Relaxed point defects in Bi2GeO5 (Cmc21)

Each is one defect in a periodic cell, named by the atoms that it adds and removes. Nearby atoms may have rearranged, and its site needn't be the most stable one. Unless it was free, the lattice is the bulk crystal's, which may come from another functional.

In in place of one Ge atom (Bi16Ge7InO40, charge -1), relaxed in r2SCAN:
64
Lattice="-7.8605 2.7597 5.4018 7.8605 -2.7597 5.4018 0 11.0388 0" pbc="T T T"
O 0.001 3.428 1.461
O 0.031 8.776 1.481
O 1.793 0.879 2.128
O -1.519 6.451 2.124
O -1.792 0.869 2.155
O 1.531 6.436 2.16
Ge 0.006 7.235 2.442
In 0.001 1.646 2.547
Bi -2.636 4.296 2.638
Bi 2.629 4.292 2.619
Bi -2.686 9.842 2.591
Bi 2.687 9.851 2.61
O -3.892 5.602 3.847
O 3.911 5.58 3.842
O 3.963 0.063 3.87
O -3.913 2.82 3.858
O 3.928 2.843 3.861
O -3.963 8.345 3.871
O 3.955 8.32 3.875
O -3.973 11.082 3.863
O -0.005 7.756 4.172
O -0.029 2.169 4.553
O -6.36 7.389 4.746
O 6.341 1.883 4.758
O -1.524 10.087 4.797
O 1.493 10.142 4.773
O -1.515 4.611 4.893
O 1.51 4.563 4.876
O 6.333 7.327 4.881
O -6.34 12.873 4.856
Ge 0.002 9.303 5.116
Bi -2.614 1.197 5.312
Bi 2.663 1.23 5.327
Ge -0.012 3.793 5.285
Bi 5.199 3.99 5.321
Bi -2.655 6.747 5.323
Bi 2.621 6.718 5.308
Bi -5.198 9.507 5.32
Bi 5.202 -1.562 5.388
Bi -5.194 3.966 5.387
O -3.854 2.661 6.531
O 3.975 2.662 6.545
O 3.888 5.434 6.535
O 3.836 8.193 6.545
O -3.882 10.932 6.547
O 3.911 -0.072 6.568
O -3.929 5.473 6.554
O -3.957 8.2 6.566
O 0.038 8.785 6.846
O -0.018 3.408 7.066
O -1.485 0.939 7.514
O 1.536 1.005 7.547
O 1.507 6.429 7.521
O -1.537 6.489 7.537
Ge 0.002 7.255 7.829
Ge 0.004 1.78 7.882
Bi -2.643 4.31 8.045
Bi 2.636 4.296 8.047
Bi -2.664 9.813 8.043
Bi 2.659 9.832 8.049
O -0.029 2.246 9.632
O 0.01 7.786 9.558
Ge -0.01 3.829 10.542
Ge 0.006 9.3 10.554

In in place of one Ge atom (Bi16Ge7InO40, charge +1), loosely relaxed in r2SCAN:
64
Lattice="-7.8605 2.7597 5.4018 7.8605 -2.7597 5.4018 0 11.0388 0" pbc="T T T"
O 0.037 3.066 1.511
O 0.039 8.796 1.452
O 1.102 2.073 1.833
O -1.514 6.458 2.146
O -1.731 0.737 2.175
O 1.535 6.449 2.169
Ge 0.013 7.258 2.416
Bi 2.658 4.267 2.623
Bi 2.838 9.684 2.565
Bi -2.779 9.771 2.572
Bi -2.522 4.273 2.655
In -0.016 0.861 3.195
O 3.922 0.085 3.828
O -3.889 2.832 3.847
O 3.964 8.348 3.845
O 3.961 2.836 3.897
O -3.859 5.529 3.868
O 3.957 5.573 3.861
O -4.005 8.284 3.881
O -4.029 11.044 3.875
O 0.018 7.784 4.152
O 1.133 10.464 4.332
O -1.551 10.192 4.725
O -0.139 2.079 4.813
O 1.546 4.458 4.894
O -1.478 4.624 4.894
O -6.297 7.221 4.858
O 6.308 7.296 4.854
O -6.337 12.961 4.873
O 6.364 1.734 4.99
Ge -0.062 9.332 5.039
Bi -5.132 4.074 5.204
Bi -2.672 1.229 5.338
Bi 5.255 3.99 5.345
Bi 2.584 6.634 5.32
Bi -5.235 9.453 5.325
Bi 2.772 1.3 5.408
Ge -0.008 3.775 5.353
Bi -2.619 6.759 5.359
Bi 5.276 -1.596 5.457
O 3.875 5.364 6.527
O 3.821 8.16 6.52
O 3.932 -0.116 6.576
O 4.041 2.655 6.592
O -3.927 2.773 6.574
O -3.897 5.476 6.575
O -3.914 8.236 6.574
O -3.944 10.964 6.592
O 0.205 8.849 6.738
O -0.013 3.47 7.155
O -1.515 0.973 7.463
O 1.556 1.028 7.532
O 1.497 6.385 7.475
O -1.531 6.622 7.523
Ge -0.004 1.775 7.84
Ge 0.047 7.313 7.768
Bi 2.631 4.231 8.051
Bi -2.661 4.273 8.056
Bi -2.651 9.754 8.061
Bi 2.655 9.814 8.079
O 0.123 7.87 9.48
O -0.018 2.13 9.621
Ge 0.025 9.346 10.527
Ge 0.031 3.671 10.552

In in place of one Ge atom (Bi16Ge7InO40, atomic moments summing to 0.7 μB), loosely relaxed in r2SCAN:
64
Lattice="-7.8605 2.7597 5.4018 7.8605 -2.7597 5.4018 0 11.0388 0" pbc="T T T"
O -0.145 3.358 1.386
O 0.018 8.78 1.483
O 1.012 2.405 1.687
O -1.488 6.413 2.123
O 1.561 6.487 2.197
O -1.658 0.726 2.253
Ge 0.013 7.243 2.452
Bi 2.628 4.284 2.637
Bi 2.827 9.727 2.607
Bi -2.709 9.776 2.63
Bi -2.545 4.259 2.685
In 0.258 0.862 2.975
O 3.972 0.087 3.857
O -3.898 2.806 3.857
O 3.932 2.847 3.867
O -3.892 5.522 3.864
O 3.952 5.597 3.88
O -3.993 8.269 3.892
O 3.995 8.356 3.897
O -3.993 11.038 3.888
O -0.036 7.753 4.189
O 1.155 10.369 4.541
O 6.363 1.905 4.731
O -0.122 2.058 4.682
O -6.311 7.307 4.782
O 1.515 4.488 4.863
O -1.502 4.581 4.881
O 6.334 7.3 4.873
O -1.683 9.995 4.931
O -6.338 12.891 4.852
Ge -0.099 9.286 5.133
Bi -5.139 4.038 5.238
Bi -2.614 1.185 5.328
Ge -0.014 3.724 5.275
Bi 5.23 4 5.329
Bi 2.624 6.668 5.334
Bi -2.664 6.762 5.338
Bi -5.199 9.476 5.337
Bi 2.771 1.265 5.389
Bi 5.32 -1.623 5.508
O 3.876 5.378 6.546
O 3.94 -0.135 6.585
O 4.053 2.635 6.567
O -3.925 2.727 6.558
O -3.946 5.481 6.559
O 3.879 8.139 6.561
O -3.91 8.23 6.58
O -3.93 10.967 6.611
O 0.178 8.78 6.835
O -0.006 3.422 7.078
O -1.477 0.927 7.465
O 1.505 6.363 7.529
O -1.541 6.549 7.527
O 1.579 1.016 7.577
Ge 0.014 1.766 7.826
Ge 0.028 7.247 7.826
Bi 2.631 4.243 8.038
Bi -2.644 4.313 8.021
Bi -2.654 9.776 8.054
Bi 2.661 9.801 8.081
O -0.04 2.218 9.582
O 0.052 7.784 9.552
Ge -0.01 3.806 10.431
Ge 0.022 9.297 10.555
